Relaxed point defects in RuPt7Ni8 (P4/mmm)

Each is one defect in a periodic cell, named by the atoms that it adds and removes. Nearby atoms may have rearranged, and its site needn't be the most stable one. Unless it was free, the lattice is the bulk crystal's, which may come from another functional.

One interstitial H atom (HNi24Pt21Ru3, net moment 33.6 μB), relaxed in r2SCAN with the lattice free:
49
Lattice="7.6194 0 0 0 7.6194 0 0 0 10.8257" pbc="T T T"
H 0.004 0.012 1.787
Ni 1.904 0.012 1.787
Ni 5.724 0.012 1.787
Ni 0.004 1.912 1.787
Ni 3.814 1.936 1.787
Ni 1.928 3.822 1.787
Ni 5.7 3.822 1.787
Ni 0.004 5.732 1.787
Ni 3.814 5.708 1.787
Ru 0.004 0.012 3.643
Pt 3.814 0.012 3.59
Pt 1.895 1.903 3.597
Pt 5.733 1.903 3.597
Pt 0.004 3.822 3.59
Pt 3.814 3.822 3.599
Pt 1.895 5.741 3.597
Pt 5.733 5.741 3.597
Ni 1.868 0.012 5.401
Ni 5.759 0.012 5.401
Ni 0.004 1.876 5.401
Ni 3.814 1.924 5.397
Ni 1.916 3.822 5.397
Ni 5.712 3.822 5.397
Ni 3.814 5.72 5.397
Ni 0.004 5.767 5.401
Ru 0.004 0.012 7.2
Pt 3.814 0.012 7.2
Pt 1.894 1.902 7.2
Pt 5.734 1.902 7.2
Pt 0.004 3.822 7.2
Pt 3.814 3.822 7.2
Pt 1.894 5.742 7.2
Pt 5.734 5.742 7.2
Ni 1.868 0.012 8.998
Ni 5.759 0.012 8.998
Ni 0.004 1.876 8.998
Ni 3.814 1.924 9.002
Ni 1.916 3.822 9.002
Ni 5.712 3.822 9.002
Ni 3.814 5.72 9.002
Ni 0.004 5.767 8.998
Ru 0.004 0.012 10.756
Pt 3.814 0.012 10.81
Pt 1.895 1.903 10.802
Pt 5.733 1.903 10.802
Pt 0.004 3.822 10.81
Pt 3.814 3.822 10.8
Pt 1.895 5.741 10.802
Pt 5.733 5.741 10.802
